Relaxed structures: amorphous SiO2/HfO2 with an oxide layer of 50% Be and 50% W

Each slab has the added oxide between SiO2 below and HfO2 above. Learned potentials melted, quenched and relaxed it. DFT then relaxed only its middle, for up to 12 steps.

A slab (Be4Hf24O112Si24W4), relaxed in r2SCAN:
168
Lattice="10.5 0 0 0 10.5 0 0 0 29" pbc="T T F"
O 6.88 1.986 5.212
O 9.453 3.037 5.202
O 0.9 5.006 5.305
O 8.8 5.603 5.426
O 7.811 8.13 5.447
O 8.746 0.333 5.585
O 3.539 5.602 5.603
O 6.226 5.941 5.705
Si 8.409 1.913 5.788
Si 9.922 4.499 5.822
O 1.839 7.519 5.816
O 4.389 0.881 5.864
O 4.967 3.49 5.911
Si 7.684 6.596 6.048
Si 5.539 1.998 6.135
Si 2.026 5.938 6.069
O 10.185 8.838 6.134
O 2.057 10.131 6.116
Si 4.941 5.082 6.221
Si 8.664 9.329 6.195
Si 1.22 8.806 6.559
Si 3.386 0.126 6.906
O 8.416 2.32 7.359
O 10.035 4.465 7.45
O 3.985 9.291 7.591
O 5.978 1.661 7.681
O 1.813 5.718 7.67
O 7.998 6.759 7.663
O 8.048 9.364 7.715
O 4.933 5.23 7.825
O 3.024 1.074 8.149
O 1.68 3.224 8.248
O 1.264 8.725 8.18
Si 0.859 4.606 8.364
O 5.887 7.891 8.374
Si 7.259 2.281 8.474
Si 7.469 8.053 8.515
Si 4.512 8.521 8.893
Si 2.825 2.389 9.021
O 6.801 3.721 9.033
Si 5.315 4.348 9.11
O 4.198 3.2 9.259
O 3.644 7.328 9.584
Si 0.591 8.987 9.645
O 7.857 1.401 9.669
O 9.925 10.141 9.712
O 0.483 4.887 9.927
O 7.91 8.224 10.026
O 4.849 9.593 10.056
O 10.374 7.644 10.263
O 5.335 5.38 10.364
Si 9.083 0.77 10.511
O 2.289 1.939 10.455
O 1.802 9.487 10.583
Si 4.002 6.273 10.772
O 10.144 1.903 10.942
O 2.807 5.221 10.925
Si 8.95 7.527 11.074
Si 1.281 4.945 11.355
O 8.148 6.194 11.505
Si 1.136 2.035 11.568
Si 5.132 9.849 11.639
O 8.257 0.354 11.873
O 5.671 0.833 11.874
Si 2.115 9.822 12.145
O 1.17 3.542 12.158
O 4.508 6.869 12.161
O 6.303 8.783 12.162
Be 7.001 1.302 12.28
O 0.823 6.133 12.352
O 8.975 8.442 12.437
O 3.693 9.725 12.405
O 1.451 0.77 12.541
Be 7.722 9.456 12.505
Hf 6.453 6.49 12.555
O 1.347 8.689 12.991
O 6.267 4.69 13.405
O 7.362 2.186 13.504
Si 1.12 7.207 13.524
O 7.7 9.733 14.13
O 7.406 7.131 14.218
O 10.253 7.171 14.446
O 2.357 6.863 14.495
W 6.353 3.363 14.701
W 8.767 8.258 14.687
Hf 8.609 1.03 14.852
O 10.017 2.36 14.926
O 4.728 2.95 14.916
O 9.983 9.78 15.05
O 1.629 4.421 15.1
O 7.048 1.771 15.928
O 7.003 4.401 16.034
W 2.509 5.775 16.037
Hf 0.547 3.255 16.324
O 4.185 5.48 16.25
O 2.022 1.509 16.48
O 8.488 8.096 16.472
Be 10.117 10.137 16.558
O 8.884 0.516 16.814
O 2.092 7.109 17.27
O 9.464 4.078 17.354
O 1.715 4.754 17.523
O 0.618 9.92 17.709
Hf 7.236 1.005 17.926
O 6.134 9.6 17.898
O 5.976 2.8 17.96
Hf 7.556 4.268 18.012
O 6.785 6.241 18.135
W 1.961 0.924 18.156
O 0.488 2.239 18.154
Hf 7.614 8.162 18.328
O 3.248 10.127 18.408
O 3.048 2.139 18.986
O 8.253 2.39 18.98
O 8.467 9.933 19.018
Hf 2.145 6.145 19.064
O 3.787 4.855 19.321
O 3.842 7.558 19.334
Hf 4.825 9.498 19.429
Hf 4.806 2.896 19.508
Hf 10.003 3.285 19.509
Hf 5.284 6.18 19.516
O 9.142 7.546 19.489
Hf 10.343 9.365 19.522
O 8.82 4.902 19.689
O 5.75 0.914 19.826
O 0.989 0.604 19.955
O 6.236 4.38 20.003
O 1.012 4.608 20.032
O 1.139 7.812 19.988
O 6.294 8.014 20.003
Be 9.38 6.208 20.227
O 5.001 2.676 21.623
O 10.251 2.671 21.615
O 5.001 6.176 21.622
O 10.249 6.175 21.615
O 5.002 9.678 21.623
O 10.252 9.676 21.619
O 2.281 2.677 21.81
O 7.53 2.678 21.817
O 2.281 6.176 21.815
O 7.53 6.179 21.822
O 2.282 9.675 21.814
O 7.532 9.68 21.817
Hf 1.167 0.925 22.096
Hf 6.416 0.929 22.106
Hf 1.168 4.424 22.097
Hf 6.418 4.428 22.107
Hf 1.169 7.926 22.099
Hf 6.419 7.93 22.105
Hf 3.752 2.675 23.206
Hf 9.006 2.676 23.204
Hf 3.755 6.175 23.207
Hf 9.008 6.176 23.207
Hf 3.754 9.675 23.206
Hf 9.006 9.678 23.206
O 2.609 0.928 23.622
O 5.052 0.926 23.583
O 7.861 0.929 23.631
O 10.304 0.926 23.575
O 2.609 4.425 23.628
O 5.053 4.427 23.582
O 7.863 4.427 23.633
O 10.304 4.424 23.572
O 2.61 7.926 23.629
O 5.052 7.925 23.579
O 7.862 7.932 23.633
O 10.304 7.921 23.575

A slab (Be4Hf24O112Si24W4), relaxed in r2SCAN:
168
Lattice="10.5 0 0 0 10.5 0 0 0 30" pbc="T T F"
O 8.882 0.385 5.397
O 0.942 1.291 5.491
O 3.593 0.827 5.625
O 0.524 9.231 5.62
O 6.196 0.616 5.71
O 0.556 6.672 5.852
Si 10.387 0.167 5.978
O 2.601 3.229 6.133
Si 7.65 1.052 6.243
Si 2.325 1.642 6.234
O 7.774 2.646 6.191
O 9.667 4.363 6.349
O 2.803 8.039 6.356
O 5.389 7.23 6.54
Si 1.197 8.036 6.473
Si 4.857 0.524 6.608
O 7.023 5.058 6.613
O 4.294 5.002 6.944
Si 0.125 5.529 6.918
Si 8.195 3.984 6.97
Si 5.708 5.776 7.201
Si 4.173 8.086 7.217
Si 2.924 4.26 7.348
O 4.696 9.592 7.309
O 10.269 0.291 7.588
O 1.544 5.079 7.578
O 7.701 0.554 7.795
O 2.305 1.253 7.837
O 4.858 1.587 7.866
O 9.619 6.216 8.012
O 0.794 8.129 8.07
O 8.791 8.791 8.492
Si 8.999 10.402 8.498
O 8.339 3.732 8.566
Si 3.509 1.893 8.743
O 3.883 7.493 8.711
Si 9.894 7.629 8.748
O 3.242 3.494 8.753
O 5.988 5.991 8.789
Si 4.963 6.805 9.74
O 9.399 0.347 10.025
Si 7.729 3.606 10.095
O 3.717 1.538 10.284
O 9.825 7.194 10.29
O 6.353 2.841 10.391
O 4.205 5.605 10.532
O 8.098 5.112 10.726
O 0.332 4.836 10.829
O 5.703 7.821 10.755
O 0.813 2.132 10.938
O 8.864 2.765 10.872
Be 5.559 1.532 11.003
Si 9.774 1.498 11.078
Si 9.516 5.808 11.081
O 5.783 10.493 11.053
Be 3.574 2.328 11.561
Si 0.968 3.603 11.619
Si 5.264 9.132 11.669
O 2.669 3.759 11.755
O 3.62 8.847 11.757
Si 3.553 5.203 11.911
O 1.018 8.218 12.098
O 8.668 8.93 12.347
O 2.59 6.343 12.414
O 4.715 1.975 12.468
O 9.602 6.314 12.634
Si 2.547 7.978 12.603
O 9.617 1.223 12.685
O 4.692 4.955 13.041
O 0.336 3.542 13.118
W 9.916 8.111 13.131
O 5.817 8.98 13.226
O 7.511 4.543 13.624
Si 10.151 2.247 13.834
Be 5.126 1.625 13.867
O 0.307 9.645 13.88
O 2.797 8.227 14.155
W 5.956 4.505 14.308
O 0.888 1.551 14.638
O 4.901 0.39 14.847
O 5.603 2.818 14.764
Si 5.778 9.459 14.771
O 9.397 7.785 14.905
O 9 2.49 14.967
Si 0.838 10.499 15.072
O 2.168 6.122 15.536
O 7.24 9.708 15.468
O 5.971 5.612 15.711
O 5.134 8.287 15.714
O 2.281 10.182 15.692
O 2.927 3.266 15.861
O 0.17 4.024 16.074
Hf 3.146 8.203 16.095
O 10.357 10.222 16.34
W 1.83 4.608 16.364
Hf 8.737 8.882 16.41
Hf 3.521 1.254 16.489
W 8.902 3.034 16.805
O 7.19 2.9 16.989
O 3.891 9.919 17.465
Hf 5.811 6.61 17.6
O 3.798 6.857 17.575
O 1.57 8.287 17.55
O 4.674 2.178 17.651
O 8.217 7.476 17.677
O 1.948 1.43 17.855
O 9.438 1.738 17.915
O 9.021 4.496 17.866
O 1.951 5.035 18.084
Hf 0.91 10.132 18.278
O 5.97 4.909 18.521
O 9.412 9.686 18.451
O 5.959 8.179 18.743
O 6.483 0.781 18.985
Hf 5.702 3.034 19.049
Hf 2.074 7.051 19.053
Hf 4.997 9.815 19.117
O 0.061 6.318 19.524
Hf 8.381 0.788 19.553
Hf 9.081 7.813 19.632
Hf 2.226 2.353 19.756
O 3.798 3.768 19.816
Hf 9.497 4.605 19.826
O 0.564 3.425 19.932
O 0.848 8.654 19.94
O 3.767 0.839 19.971
O 7.756 2.793 20.012
O 3.527 8.061 19.956
O 1.004 0.588 20.133
O 7.998 6.153 20.179
O 7.811 9.454 20.235
Be 1.345 9.771 20.972
O 5.434 2.594 21.215
O 5.357 6.072 21.272
O 5.292 9.591 21.275
O 8.736 0.9 21.65
O 2.871 2.525 21.845
O 8.827 4.317 21.765
Hf 4.314 4.393 21.794
O 2.913 6.064 21.825
Hf 4.33 7.74 21.814
O 8.886 7.875 21.755
O 2.703 9.687 21.846
Hf 4.374 0.869 21.902
Hf 7.288 2.593 22.13
Hf 7.288 6.097 22.13
Hf 7.288 9.594 22.133
O 6.4 4.344 22.748
O 6.398 0.844 22.755
O 0.373 2.584 22.787
O 0.372 6.09 22.789
O 6.397 7.844 22.757
O 0.372 9.588 22.798
Hf 9.81 0.842 23.503
Hf 9.812 4.343 23.49
Hf 9.81 7.842 23.499
O 3.45 0.84 23.676
Hf 2.124 2.589 23.723
O 3.452 4.344 23.675
Hf 2.125 6.091 23.725
O 3.454 7.842 23.686
Hf 2.125 9.588 23.729
O 8.596 2.592 23.849
O 8.594 6.086 23.845
O 8.593 9.588 23.856
O 1.085 0.842 24.572
O 1.085 4.337 24.563
O 1.084 7.837 24.57

A slab (Be4Hf24O112Si24W4), relaxed in r2SCAN:
168
Lattice="10.5 0 0 0 10.5 0 0 0 29" pbc="T T F"
O 8.595 2.858 5.155
O 0.786 3.398 5.331
O 10.207 0.818 5.419
O 5.875 2.416 5.476
O 2.65 5.409 5.493
O 3.262 2.797 5.63
O 3.583 8.041 5.703
O 1.741 9.798 5.695
Si 10.053 2.413 5.757
O 4.184 0.282 5.915
Si 2.167 3.931 6.035
Si 7.246 3.088 6.056
O 9.866 8.601 6.113
Si 4.482 1.883 6.16
Si 0.245 10.005 6.229
O 7.181 4.684 6.339
O 5.073 6.066 6.267
Si 3.532 6.531 6.307
O 7.477 7.368 6.305
Si 3.209 9.513 6.291
Si 6.567 6.095 6.842
Si 8.673 8.107 7.137
O 10.048 2.59 7.367
O 7.49 2.323 7.465
O 4.572 2.184 7.75
O 2.063 4.099 7.669
O 2.935 6.519 7.828
O 0.291 10.341 7.82
O 3.147 9.309 7.893
O 8.343 9.506 7.932
Si 8.811 2.454 8.387
O 8.938 7.068 8.406
O 6.499 6.269 8.463
Si 2.335 5.307 8.74
Si 9.527 10.202 8.829
O 8.983 1.145 9.282
Si 4.529 1.397 9.256
O 8.672 3.7 9.422
Si 7.626 6.968 9.423
Si 3.083 9.433 9.449
O 5.749 0.295 9.554
O 3.183 0.542 9.643
O 3.617 4.853 9.648
O 1.087 5.673 9.664
O 6.995 8.354 10.001
O 4.353 8.622 10.026
O 1.766 8.714 9.973
O 9.841 9.522 10.246
O 6.242 4.247 10.348
O 4.464 2.512 10.406
Si 5.758 9.353 10.376
Si 4.657 4.089 10.619
Si 7.81 4.385 10.611
O 8.083 5.985 10.619
Si 0.565 8.85 11.031
Si 0.945 6.055 11.237
O 0.06 7.374 11.427
O 0.287 2.017 11.808
O 2.399 6.283 11.869
O 0.16 4.834 11.95
O 5.674 9.522 11.985
O 8.268 3.726 12.056
O 4.389 4.622 12.123
O 1.18 9.621 12.299
W 10.139 3.241 12.761
Si 3.669 5.905 12.799
O 4.688 7.157 12.875
Si 5.001 8.726 13.248
Be 7.568 3.272 13.614
Si 1.868 9.195 13.694
O 3.528 9.348 13.692
O 6.309 2.495 13.815
O 8.999 2.451 13.959
O 0.949 3.543 14.128
O 1.47 7.744 14.202
O 9.386 10.329 14.173
O 3.117 5.467 14.262
O 6.03 8.879 14.445
O 8.101 7.216 14.495
O 7.878 4.537 14.641
O 1.539 10.304 14.852
Be 8.978 1.186 14.952
Hf 7.941 9.254 15.063
Si 6.102 1.685 15.181
O 4.761 0.787 15.294
W 2.179 4.206 15.347
O 7.441 0.713 15.38
O 3.454 3.09 15.368
Be 10.498 10.315 15.357
Be 1.834 7.34 15.61
W 7.785 5.94 15.678
O 10.15 1.251 16.116
Hf 3.272 10.294 16.089
O 1.586 5.924 16.247
O 9.864 9.047 16.157
O 6.245 2.637 16.478
O 6.162 5.903 16.466
O 2.547 8.339 16.597
O 9.13 6.027 16.879
O 1.477 3.629 16.999
O 7.478 8.507 16.951
O 2.197 0.75 17.453
O 4.378 10.042 17.782
Hf 0.438 1.75 17.891
O 9.743 3.533 17.906
Hf 9.34 8.575 17.947
O 4.497 4.038 18.05
Hf 0.387 5.28 17.958
O 4.486 7.218 18.079
O 0.436 7.379 18.295
O 6.722 0.499 18.367
Hf 5.994 2.507 18.39
W 5.602 5.772 18.453
Hf 2.452 7.633 18.505
Hf 6.088 9.03 18.527
O 9.906 10.476 18.5
O 7.002 4.372 18.571
O 2.187 5.511 19.008
O 6.846 6.889 18.997
Hf 3.321 0.3 19.427
O 2.033 2.208 19.437
O 7.981 9.095 19.504
Hf 3.189 3.805 19.601
Hf 8.715 3.815 19.613
O 2.154 9.22 19.558
Hf 8.329 0.567 19.683
O 4.575 2.076 19.866
O 7.331 2.32 19.924
O 10.008 5.333 19.856
O 9.868 2.069 19.958
O 4.801 5.417 20.061
O 4.91 9.371 20.083
O 3.538 0.351 21.68
O 8.788 0.357 21.674
O 3.534 3.855 21.678
O 8.783 3.857 21.676
O 8.786 7.349 21.678
O 3.537 7.355 21.681
O 0.814 0.35 21.877
O 6.066 0.351 21.867
O 0.812 3.852 21.881
O 6.061 3.852 21.868
O 0.814 7.345 21.879
O 6.063 7.352 21.869
Hf 4.948 2.101 22.159
Hf 10.199 2.101 22.162
Hf 4.947 5.601 22.158
Hf 10.197 5.598 22.168
Hf 4.947 9.102 22.162
Hf 10.201 9.099 22.161
Hf 2.285 0.349 23.266
Hf 7.535 0.351 23.258
Hf 2.286 3.849 23.267
Hf 7.532 3.851 23.259
Hf 2.285 7.348 23.268
Hf 7.532 7.35 23.26
O 3.578 2.1 23.632
O 8.826 2.103 23.631
O 3.581 5.601 23.635
O 8.826 5.6 23.64
O 3.578 9.104 23.638
O 8.826 9.104 23.628
O 1.136 2.1 23.692
O 6.385 2.101 23.685
O 1.138 5.598 23.699
O 6.385 5.602 23.684
O 1.136 9.097 23.691
O 6.386 9.102 23.686

A slab (Be4Hf24O112Si24W4), relaxed in r2SCAN:
168
Lattice="10.5 0 0 0 10.5 0 0 0 29" pbc="T T F"
O 2.804 2.815 5.193
O 8.186 3.61 5.175
O 5.684 2.677 5.341
O 4.209 0.537 5.404
O 9.304 6.249 5.431
O 0.268 4.088 5.514
O 7.726 0.898 5.559
O 0.856 7.983 5.616
Si 4.201 2.12 5.766
Si 7.235 2.443 5.849
Si 9.264 4.665 5.848
O 6.186 9.282 5.837
O 3.549 8.567 5.924
O 8.827 8.846 5.858
Si 1.425 3.113 6.085
Si 9.853 7.605 6.167
Si 4.667 9.713 6.225
Si 7.643 9.903 6.25
O 0.707 1.694 6.479
Si 2.077 8.446 6.6
O 1.689 9.894 7.204
O 4.124 2.274 7.372
O 8.797 4.752 7.403
O 7.365 2.613 7.472
O 1.978 3.761 7.47
Si 0.971 0.713 7.762
O 2.145 7.383 7.832
O 10.065 7.369 7.794
O 4.688 10.034 7.814
O 7.71 10.076 7.861
Si 2.926 2.761 8.339
Si 7.881 3.848 8.389
O 10.11 0.345 8.525
O 1.993 1.491 8.769
Si 0.854 7.152 8.797
O 6.615 4.58 9.025
Si 8.666 10.444 9.099
Si 4.717 10.077 9.415
O 9.058 3.606 9.525
O 3.498 3.597 9.621
O 0.253 5.793 9.558
O 4.788 1.119 9.921
O 6.143 9.488 9.945
O 8.124 1.149 10.041
O 6.373 7.022 10.014
O 1.02 8.241 9.97
O 8.902 9.147 10.052
O 3.622 9.295 10.332
Si 9.654 4.855 10.392
Si 6.642 5.485 10.366
O 8.206 5.505 10.923
Si 6.264 8.281 10.982
Si 4.05 3.985 11.107
O 5.257 5.088 11.13
Si 5.011 1.274 11.532
Si 1.049 7.983 11.552
Si 7.989 1.248 11.669
O 0.067 4.423 11.669
Si 8.897 9.081 11.67
O 4.765 2.79 11.895
O 1.668 6.557 11.873
O 6.464 0.784 12.018
O 2.767 4.324 12.028
O 5.044 8.256 12.076
O 7.481 8.399 12.054
Si 3.674 9.288 12.08
O 10.09 8.155 12.213
O 8.992 0.081 12.261
O 3.956 0.37 12.318
O 2.031 9.02 12.294
O 8.209 2.634 12.383
Si 1.385 5.06 12.372
Be 7.535 2.859 13.72
O 6.472 4.094 13.792
O 3.741 8.958 13.86
O 1.072 5.136 13.975
Be 2.204 9.002 14.133
O 0.141 2.693 14.261
O 6.813 6.831 14.273
Hf 5.65 8.537 14.38
O 1.581 10.46 14.36
O 6.764 10.058 14.712
Be 10.448 4.223 14.782
O 8.96 4.938 14.78
W 7.212 5.219 14.922
O 1.597 7.719 14.902
W 0.404 1.1 15.03
O 7.747 2.359 15.136
O 9.411 0.22 15.285
O 3.428 5.641 15.512
W 1.8 6.109 15.682
Hf 7.423 0.74 16.095
O 0.541 4.64 16.227
O 5.266 8.259 16.213
O 6.507 5.139 16.568
O 0.98 1.543 16.659
O 5.555 1.543 16.663
O 1.64 6.434 17.492
O 8.745 0.36 17.833
O 6.397 10.266 18.035
O 4.117 3.132 18.111
O 9.292 6.545 18.074
O 2.95 8.463 18.144
Hf 4.991 8.614 18.111
O 9.605 3.207 18.219
Hf 0.051 5.054 18.206
O 4.012 0.109 18.306
O 6.645 3.037 18.327
Hf 5.406 4.752 18.335
O 4.605 6.568 18.263
Hf 0 1.29 18.448
W 5.386 1.445 18.472
O 0.643 9.901 18.692
O 6.859 8.232 19.291
O 1.662 4.839 19.42
Be 0.214 8.651 19.431
O 1.711 1.569 19.502
Hf 2.879 6.775 19.475
Hf 7.877 10.105 19.53
O 6.929 5.111 19.591
Hf 2.534 9.894 19.58
Hf 2.873 3.207 19.726
Hf 8.128 3.218 19.677
Hf 8.136 6.723 19.666
O 6.761 1.284 19.873
O 9.322 1.423 20.142
O 4.307 1.71 20.141
O 4.167 4.881 20.104
O 9.412 4.915 20.121
O 1.445 8.087 20.107
O 9.322 8.521 20.077
O 4.134 8.46 20.192
O 2.966 3.179 21.771
O 8.216 3.187 21.774
O 2.971 6.685 21.77
O 8.219 6.683 21.775
O 2.969 10.19 21.774
O 8.22 10.184 21.775
O 0.244 3.184 21.97
O 5.494 3.182 21.968
O 0.247 6.683 21.964
O 5.497 6.685 21.971
O 0.246 10.183 21.972
O 5.499 10.184 21.965
Hf 4.38 1.432 22.258
Hf 9.632 1.433 22.258
Hf 4.383 4.933 22.254
Hf 9.63 4.934 22.259
Hf 4.384 8.435 22.256
Hf 9.633 8.432 22.259
Hf 1.718 3.182 23.357
Hf 6.965 3.182 23.358
Hf 1.718 6.682 23.353
Hf 6.969 6.683 23.361
Hf 1.718 10.183 23.36
Hf 6.968 10.183 23.358
O 3.011 1.435 23.734
O 8.259 1.436 23.729
O 3.013 4.932 23.724
O 8.262 4.935 23.733
O 3.012 8.435 23.726
O 8.263 8.433 23.731
O 0.57 1.434 23.786
O 5.818 1.433 23.784
O 0.571 4.936 23.783
O 5.82 4.933 23.783
O 0.571 8.431 23.784
O 5.821 8.437 23.786

A slab (Be4Hf24O112Si24W4), relaxed in r2SCAN:
168
Lattice="10.5 0 0 0 10.5 0 0 0 29" pbc="T T F"
O 7.322 1.73 5.151
O 6.641 9.567 5.231
O 9.236 10.458 5.26
O 7.495 7.1 5.417
O 0.609 8.67 5.376
O 7.77 4.581 5.469
O 1.306 0.767 5.62
Si 7.697 0.242 5.703
O 10.034 6.24 5.682
O 4.83 7.526 5.819
O 2.22 6.694 5.876
Si 0.179 10.134 5.914
Si 6.352 8.117 5.963
O 3.028 2.708 6.09
Si 7.357 3.101 6.058
Si 8.454 5.959 6.059
O 4.219 4.967 6.179
Si 0.727 7.261 6.177
Si 3.73 6.478 6.443
O 5.844 3.1 6.675
Si 1.938 1.7 6.792
Si 4.263 3.494 6.846
O 8.655 2.882 6.986
O 7.672 0.173 7.337
O 6.643 8.289 7.546
O 0.143 10.117 7.545
O 0.671 2.4 7.592
O 8.443 6.073 7.692
O 0.541 7.594 7.777
O 2.887 0.908 7.878
O 3.634 6.554 8.041
Si 9.725 2.888 8.174
Si 7.491 9.409 8.346
O 3.903 3.24 8.438
Si 0.024 8.908 8.625
O 10.012 4.357 8.808
O 8.916 8.715 8.771
O 9.072 1.819 9.12
Si 8.764 5.374 9.101
Si 3.239 1.791 9.192
Si 3.938 7.19 9.481
O 4.536 8.73 9.486
O 7.493 4.448 9.556
O 7.316 10.342 9.733
O 4.325 0.92 10.01
O 0.822 9.153 10.008
O 1.808 1.724 10.178
O 2.474 6.943 10.173
Si 8.247 1.088 10.274
O 4.999 6.289 10.293
O 9.147 6.336 10.355
Si 4.528 9.913 10.667
O 7.323 2.186 11.022
Si 7.278 3.811 11.047
O 9.609 0.796 11.162
Si 0.68 1.227 11.303
Si 1.631 9.055 11.441
O 3.177 9.428 11.417
O 5.804 4.215 11.585
Si 1.963 6.273 11.58
O 0.644 5.332 11.661
Si 4.891 5.556 11.74
Si 9.533 5.694 11.835
O 5.642 9.971 11.787
O 8.555 4.363 11.931
O 3.274 5.436 12.091
O 1.113 10.408 12.224
O 1.452 7.685 12.276
O 0.828 2.288 12.557
O 5.566 6.469 12.864
O 9.276 6.592 13.129
Be 5.697 10.213 13.272
O 3.213 0.72 13.967
O 6.237 1.035 13.965
O 4.737 3.466 13.981
W 1.594 1.471 14.067
O 4.968 9.217 14.256
Be 3.52 9.691 14.346
O 7.543 7.93 14.424
Hf 5.642 7.285 14.592
O 2.367 8.886 14.841
W 5.794 2.498 14.901
O 0.504 7.226 14.911
O 1.817 2.904 15.039
W 9.178 7.31 15.018
O 0.592 0.442 15.087
O 3.759 6.733 15.195
O 7.281 3.516 15.398
O 6.213 5.861 15.879
W 2.232 7.346 15.879
O 8.819 5.733 15.959
Si 7.38 4.898 16.328
O 9.244 8.575 16.251
O 4.898 2.091 16.377
O 1.658 5.639 16.398
Be 0.245 0.669 16.651
O 10.316 2.121 16.776
Hf 1.132 3.769 16.914
O 2.658 8.175 17.386
O 2.492 2.992 17.899
O 7.568 4.441 17.854
O 0.355 10.385 17.96
O 5.429 0.309 18.279
O 8.309 0.43 18.316
O 10.182 4.093 18.261
O 0.065 7.322 18.309
O 8.004 7.378 18.298
O 5.253 7.698 18.298
Hf 4.23 2.113 18.382
Hf 9.221 9.032 18.527
Hf 9.375 2.158 18.645
O 4.844 4.077 18.577
Hf 4.09 9.232 18.729
O 2.954 0.615 18.846
Hf 9.225 5.796 18.807
Be 4.099 5.325 19.254
O 2.731 5.918 19.297
Hf 6.745 0.444 19.808
O 7.718 2.417 19.767
Hf 6.462 4.051 19.847
Hf 6.547 7.448 19.791
Hf 1.298 0.119 19.852
Hf 1.404 7.162 19.858
O 2.512 8.905 19.976
O 7.744 9.168 19.99
O 0.057 1.774 20.119
O 7.707 5.634 20.133
O 5.224 2.112 20.221
O 10.416 9.14 20.239
O 5.192 5.743 20.316
O 10.413 5.832 20.373
O 5.262 9.232 20.355
O 1.166 0.396 21.972
O 6.415 0.396 21.961
O 1.164 3.894 21.968
O 6.413 3.899 21.961
O 1.166 7.4 21.967
O 6.414 7.396 21.959
O 3.887 0.4 22.154
O 9.14 0.397 22.161
O 3.883 3.897 22.153
O 9.138 3.898 22.161
O 3.888 7.398 22.161
O 9.136 7.4 22.156
Hf 5.003 2.149 22.441
Hf 5.001 5.647 22.443
Hf 10.251 5.65 22.447
Hf 5.004 9.149 22.441
Hf 10.255 2.148 22.453
Hf 10.256 9.147 22.452
Hf 7.667 0.396 23.547
Hf 7.664 3.897 23.547
Hf 7.664 7.397 23.546
Hf 2.422 0.397 23.552
Hf 2.417 3.896 23.551
Hf 2.417 7.397 23.552
O 1.123 2.149 23.929
O 6.371 2.15 23.914
O 6.367 5.648 23.918
O 1.12 5.652 23.919
O 1.125 9.146 23.927
O 6.372 9.148 23.915
O 3.567 2.147 23.97
O 8.812 2.147 23.974
O 3.562 5.643 23.971
O 8.81 5.65 23.971
O 8.813 9.145 23.974
O 3.568 9.15 23.97
